Relaxed surfaces of Hf2Zn2SiGe (Pmn21)

Miller indices refer to the conventional cell with roughly a = 3.9 Å, b = 6.5 Å, c = 7.7 Å. A slab's termination, or an adsorbate's site, needn't be the most stable one. Unless it was free, the lattice is the bulk crystal's, which may come from another functional.

A (120) slab with OH added as an adsorbate (8 Ge, 1 H, 16 Hf, 1 O, 8 Si and 16 Zn atoms), relaxed in r2SCAN with the first 24 atoms held:
50
Lattice="7.7945 0 0 0 10.0881 0 0 0 24.0078" pbc="T T F"
Ge 6.815 7.608 6.142
Si 4.881 2.572 6.221
Hf 6.345 4.93 6.711
Hf 5.353 10.006 6.686
Zn 7.36 2.004 6.757
Zn 4.333 6.964 6.814
Zn 0.454 9.574 6.9
Zn 3.43 4.461 6.998
Ge 2.872 8.927 7.398
Si 1.002 3.889 7.501
Hf 2.669 1.616 7.568
Hf 1.228 6.627 7.611
Ge 6.829 0.444 8.856
Si 4.863 5.481 8.856
Hf 5.26 2.789 8.997
Hf 6.428 7.786 9.021
Zn 7.292 4.99 9.321
Zn 4.377 9.933 9.32
Zn 0.615 2.251 9.587
Zn 3.313 7.246 9.655
Hf 2.563 4.443 9.923
Hf 1.327 9.434 9.955
Ge 2.986 1.703 10.272
Si 0.938 6.76 10.27
Ge 6.891 3.368 11.24
Si 4.837 8.388 11.228
Hf 6.456 0.625 11.582
Hf 5.22 5.709 11.57
Zn 7.221 7.886 11.844
Zn 4.486 2.847 11.913
Zn 3.388 0.066 12.167
Zn 0.494 5.209 12.245
Hf 1.348 2.246 12.488
Hf 2.543 7.364 12.476
Si 0.958 9.654 12.642
Ge 2.894 4.63 12.697
Hf 6.535 3.433 13.936
Hf 5.156 8.546 13.869
Si 4.879 1.182 13.976
Ge 6.759 6.213 14.073
Zn 7.311 0.58 14.49
Zn 4.3 5.588 14.605
Zn 3.41 3.06 14.716
Zn 0.447 8.182 14.668
Hf 2.445 0.147 14.784
Si 0.957 2.444 15.232
Hf 1.37 5.181 15.184
Ge 2.988 7.625 15.314
O 0.996 5.515 17.022
H 1.082 6.076 17.79

A (120) slab (8 Ge, 16 Hf, 8 Si and 16 Zn atoms), relaxed in r2SCAN with the first 24 atoms held:
48
Lattice="7.7945 0 0 0 10.0881 0 0 0 24.0078" pbc="T T F"
Ge 6.815 7.608 6.142
Si 4.881 2.572 6.221
Hf 6.345 4.93 6.711
Hf 5.353 10.006 6.686
Zn 7.36 2.004 6.757
Zn 4.333 6.964 6.814
Zn 0.454 9.574 6.9
Zn 3.43 4.461 6.998
Ge 2.872 8.927 7.398
Si 1.002 3.889 7.501
Hf 2.669 1.616 7.568
Hf 1.228 6.627 7.611
Ge 6.829 0.444 8.856
Si 4.863 5.481 8.856
Hf 5.26 2.789 8.997
Hf 6.428 7.786 9.021
Zn 7.292 4.99 9.321
Zn 4.377 9.933 9.32
Zn 0.615 2.251 9.587
Zn 3.313 7.246 9.655
Hf 2.563 4.443 9.923
Hf 1.327 9.434 9.955
Ge 2.986 1.703 10.272
Si 0.938 6.76 10.27
Ge 6.886 3.352 11.235
Si 4.837 8.385 11.238
Hf 6.459 0.613 11.585
Hf 5.221 5.711 11.554
Zn 4.508 2.807 11.919
Zn 7.211 7.897 11.851
Zn 3.395 0.065 12.184
Zn 0.473 5.214 12.187
Hf 1.363 2.264 12.514
Hf 2.532 7.36 12.49
Ge 2.925 4.612 12.653
Si 0.964 9.663 12.653
Hf 6.564 3.436 13.938
Hf 5.125 8.515 13.896
Si 4.894 1.164 13.999
Ge 6.772 6.211 14.11
Zn 7.329 0.596 14.504
Zn 4.347 5.572 14.594
Zn 3.466 3.052 14.746
Zn 0.439 8.176 14.687
Hf 2.447 0.121 14.799
Hf 1.457 5.133 14.827
Si 0.988 2.482 15.289
Ge 2.915 7.532 15.369
